Relaxed surfaces of MnRe7B16 (Pmma)

Miller indices refer to the conventional cell with roughly a = 7.4 Å, b = 2.9 Å, c = 20.0 Å. A slab's termination, or an adsorbate's site, needn't be the most stable one. Unless it was free, the lattice is the bulk crystal's, which may come from another functional.

A (001) slab with CO added as an adsorbate (B64CMn4ORe28), relaxed in RPBE with the first 72 atoms held:
98
Lattice="5.8251 0 0 0 7.4714 0 0 0 33.0216" pbc="T T F"
B 0 0.274 6.187
B 2.913 0.274 6.187
B 0 3.462 6.187
B 2.913 3.462 6.187
Mn 0 5.604 6.228
Mn 2.913 5.604 6.228
B 1.456 4.156 6.732
B 4.369 4.156 6.732
B 1.456 7.051 6.732
B 4.369 7.051 6.732
Re 1.456 1.868 6.801
Re 4.369 1.868 6.801
B 1.456 0.346 8.488
B 4.369 0.346 8.488
B 1.456 3.39 8.488
B 4.369 3.39 8.488
Re 1.456 5.604 8.509
Re 4.369 5.604 8.509
Re 0 1.868 9.315
Re 2.913 1.868 9.315
B 0 4.094 9.341
B 2.913 4.094 9.341
B 0 7.113 9.341
B 2.913 7.113 9.341
B 0 0.36 11.026
B 2.913 0.36 11.026
B 0 3.376 11.026
B 2.913 3.376 11.026
Re 0 5.604 11.041
Re 2.913 5.604 11.041
Re 1.456 1.868 11.873
Re 4.369 1.868 11.873
B 1.456 4.093 11.88
B 4.369 4.093 11.88
B 1.456 7.114 11.88
B 4.369 7.114 11.88
B 1.456 0.359 13.566
B 4.369 0.359 13.566
B 1.456 3.376 13.566
B 4.369 3.376 13.566
Re 1.456 5.604 13.568
Re 4.369 5.604 13.568
Re 0 1.868 14.411
Re 2.913 1.868 14.411
B 0 4.094 14.417
B 2.913 4.094 14.417
B 0 7.113 14.417
B 2.913 7.113 14.417
B 0 0.358 16.105
B 2.913 0.358 16.105
B 0 3.377 16.105
B 2.913 3.377 16.105
Re 0 5.604 16.11
Re 2.913 5.604 16.11
Re 1.456 1.868 16.954
Re 4.369 1.868 16.954
B 1.456 4.095 16.956
B 4.369 4.095 16.956
B 1.456 7.112 16.956
B 4.369 7.112 16.956
B 1.456 0.358 18.642
B 4.369 0.358 18.642
B 1.456 3.378 18.642
B 4.369 3.378 18.642
Re 1.456 5.604 18.649
Re 4.369 5.604 18.649
Re 0 1.868 19.48
Re 2.913 1.868 19.48
B 0 4.096 19.496
B 2.913 4.096 19.496
B 0 7.111 19.496
B 2.913 7.111 19.496
B 0 0.361 21.18
B 2.912 0.359 21.177
B 0 3.375 21.18
B 2.912 3.376 21.177
Re 0 5.603 21.206
Re 2.912 5.603 21.201
Re 1.464 1.868 22.011
Re 4.361 1.868 22.011
B 1.457 4.081 22.028
B 4.368 4.081 22.028
B 1.457 7.126 22.028
B 4.368 7.126 22.028
Re 1.459 5.603 23.716
Re 4.366 5.603 23.716
B 1.46 0.418 23.777
B 4.365 0.418 23.777
B 1.46 3.317 23.777
B 4.365 3.317 23.776
Mn 2.913 1.868 24.311
B 0 4.015 24.333
B 2.912 4.016 24.34
B 0 7.191 24.333
B 2.912 7.191 24.34
Mn -0.001 1.868 24.354
C 5.819 1.871 26.177
O 5.817 1.872 27.341
